Relaxed structures: CuGa2AsTe2

Films of CuGa2AsTe2 with (100) faces were cut to different thicknesses. Each has the bulk's composition, and bare surfaces. Indices refer to the conventional cell of the ordered crystal (I-4m2). The in-plane lattice was held at the bulk's, and all atoms relaxed.

The (100) surface of CuGa2AsTe2 (I-4m2), 4.2 Å film, relaxed in r2SCAN:
12
Lattice="4.1619 0 0 0 17.8301 0 0 0 15.0753" pbc="T T F"
Te 0 16.219 5.559
Te 0 9.881 6.576
Ga 2.081 15.068 6.61
As 0 4.444 6.847
Cu 0 0.117 7.401
Ga 0 12.219 7.493
Ga 2.081 3.304 7.583
Cu 2.081 9.032 7.675
As 2.081 13.359 8.228
Te 2.081 0.966 8.5
Ga 0 6.153 8.465
Te 2.081 7.304 9.516

The (100) surface of CuGa2AsTe2 (I-4m2), 4.2 Å film, relaxed in PBEsol:
12
Lattice="4.1505 0 0 0 17.6752 0 0 0 15.0753" pbc="T T F"
Te 0 16.036 5.604
Te 0 9.814 6.623
As 0 4.421 6.7
Ga 2.075 14.929 6.708
Cu 0 0.112 7.391
Ga 2.075 3.295 7.481
Ga 0 12.132 7.595
Cu 2.075 8.95 7.684
Ga 0 6.092 8.367
As 2.075 13.258 8.376
Te 2.075 0.976 8.452
Te 2.075 7.198 9.472

The (100) surface of CuGa2AsTe2 (I-4m2), 6.2 Å film, relaxed in r2SCAN:
18
Lattice="4.1619 0 0 0 17.8301 0 0 0 17.1505" pbc="T T F"
Te 0 16.289 6.168
As 0 4.413 6.335
Te 0 10.476 6.315
Ga 2.081 3.258 6.948
Cu 2.081 9.235 7.067
Ga 2.081 15.176 7.231
Te 2.081 1.175 8.575
Ga 0 5.496 8.575
Te 2.081 7.211 8.575
Ga 0 11.751 8.575
As 2.081 13.15 8.575
Cu 0 17.364 8.575
Ga 2.081 15.176 9.919
Cu 2.081 9.235 10.083
Ga 2.081 3.258 10.203
As 0 4.413 10.815
Te 0 10.476 10.835
Te 0 16.289 10.982

The (100) surface of CuGa2AsTe2 (I-4m2), 6.2 Å film, relaxed in PBEsol:
18
Lattice="4.1505 0 0 0 17.6752 0 0 0 17.1505" pbc="T T F"
Te 0 16.187 6.172
As 0 4.363 6.337
Te 0 10.387 6.319
Ga 2.075 3.231 7.011
Cu 2.075 9.194 7.13
Ga 2.075 15.044 7.206
Te 2.075 1.096 8.575
Ga 0 5.422 8.575
Te 2.075 7.155 8.575
Ga 0 11.634 8.575
As 2.075 13.042 8.575
Cu 0 17.175 8.575
Ga 2.075 15.044 9.944
Cu 2.075 9.194 10.02
Ga 2.075 3.231 10.14
As 0 4.363 10.814
Te 0 10.387 10.832
Te 0 16.187 10.978

The (100) surface of CuGa2AsTe2 (I-4m2), 8.3 Å film, relaxed in r2SCAN:
24
Lattice="4.1619 0 0 0 17.8301 0 0 0 19.2258" pbc="T T F"
As 0 4.305 6.155
Te 0 10.708 6.284
Te 0 16.198 6.375
Ga 2.081 3.221 6.918
Cu 2.081 9.481 6.936
Ga 2.081 14.987 7.338
Ga 0 5.714 8.175
Te 2.081 7.374 8.317
Ga 0 11.887 8.539
Te 2.081 1.234 8.621
Cu 0 17.536 8.634
As 2.081 13.252 8.96
As 0 4.337 10.266
Cu 2.081 8.621 10.592
Te 0 10.149 10.605
Ga 2.081 2.972 10.687
Te 0 16.289 10.909
Ga 2.081 14.629 11.051
Ga 0 6.072 11.887
Cu 0 0.566 12.29
Ga 0 12.136 12.307
Te 2.081 1.793 12.942
Te 2.081 7.283 12.85
As 2.081 13.22 13.071

The (100) surface of CuGa2AsTe2 (I-4m2), 8.3 Å film, relaxed in PBEsol:
24
Lattice="4.1505 0 0 0 17.6752 0 0 0 19.2258" pbc="T T F"
As 0 4.242 6.147
Te 0 10.593 6.281
Te 0 16.106 6.388
Ga 2.075 3.177 6.954
Cu 2.075 9.403 6.952
Ga 2.075 14.916 7.387
Ga 0 5.653 8.161
Te 2.075 7.314 8.324
Ga 0 11.786 8.531
Cu 0 17.369 8.642
Te 2.075 1.192 8.657
As 2.075 13.136 8.973
As 0 4.299 10.253
Cu 2.075 8.531 10.584
Te 0 10.03 10.568
Ga 2.075 2.949 10.695
Te 0 16.152 10.902
Ga 2.075 14.491 11.065
Ga 0 6.078 11.839
Cu 0 0.566 12.274
Ga 0 12.015 12.272
Te 2.075 7.269 12.838
Te 2.075 1.755 12.945
As 2.075 13.08 13.079

The (100) surface of CuGa2AsTe2 (I-4m2), 10.4 Å film, relaxed in r2SCAN:
30
Lattice="4.1619 0 0 0 17.8301 0 0 0 21.3011" pbc="T T F"
Te 0 16.288 6.203
Te 0 10.536 6.255
As 0 4.537 6.378
Ga 2.081 3.402 6.984
Cu 2.081 9.35 6.969
Ga 2.081 15.01 7.083
Te 2.081 1.294 8.546
Te 2.081 7.38 8.523
Ga 0 11.813 8.454
Cu 0 17.631 8.451
Ga 0 5.734 8.554
As 2.081 13.22 8.649
Ga 2.081 2.967 10.651
As 0 4.358 10.651
Cu 2.081 8.812 10.651
Te 0 10.32 10.651
Ga 2.081 14.622 10.651
Te 0 16.27 10.651
Ga 0 5.734 12.747
As 2.081 13.22 12.652
Te 2.081 1.294 12.755
Te 2.081 7.38 12.778
Ga 0 11.813 12.847
Cu 0 17.631 12.85
Ga 2.081 15.01 14.218
Ga 2.081 3.402 14.317
Cu 2.081 9.35 14.332
As 0 4.537 14.923
Te 0 10.536 15.046
Te 0 16.288 15.098

The (100) surface of CuGa2AsTe2 (I-4m2), 10.4 Å film, relaxed in PBEsol:
30
Lattice="4.1505 0 0 0 17.6752 0 0 0 21.3011" pbc="T T F"
Te 0 16.199 6.21
Te 0 10.42 6.268
As 0 4.5 6.387
Ga 2.075 3.364 7.018
Cu 2.075 9.267 6.995
Ga 2.075 14.932 7.105
Te 2.075 7.323 8.547
Ga 0 11.713 8.464
Cu 0 17.458 8.458
Te 2.075 1.245 8.559
Ga 0 5.673 8.567
As 2.075 13.107 8.645
Ga 2.075 2.917 10.651
As 0 4.304 10.651
Cu 2.075 8.744 10.651
Te 0 10.213 10.651
Ga 2.075 14.497 10.651
Te 0 16.142 10.651
Te 2.075 1.245 12.743
Ga 0 5.673 12.734
As 2.075 13.107 12.656
Te 2.075 7.323 12.754
Ga 0 11.713 12.837
Cu 0 17.458 12.843
Ga 2.075 14.932 14.196
Ga 2.075 3.364 14.283
Cu 2.075 9.267 14.306
As 0 4.5 14.914
Te 0 10.42 15.033
Te 0 16.199 15.091
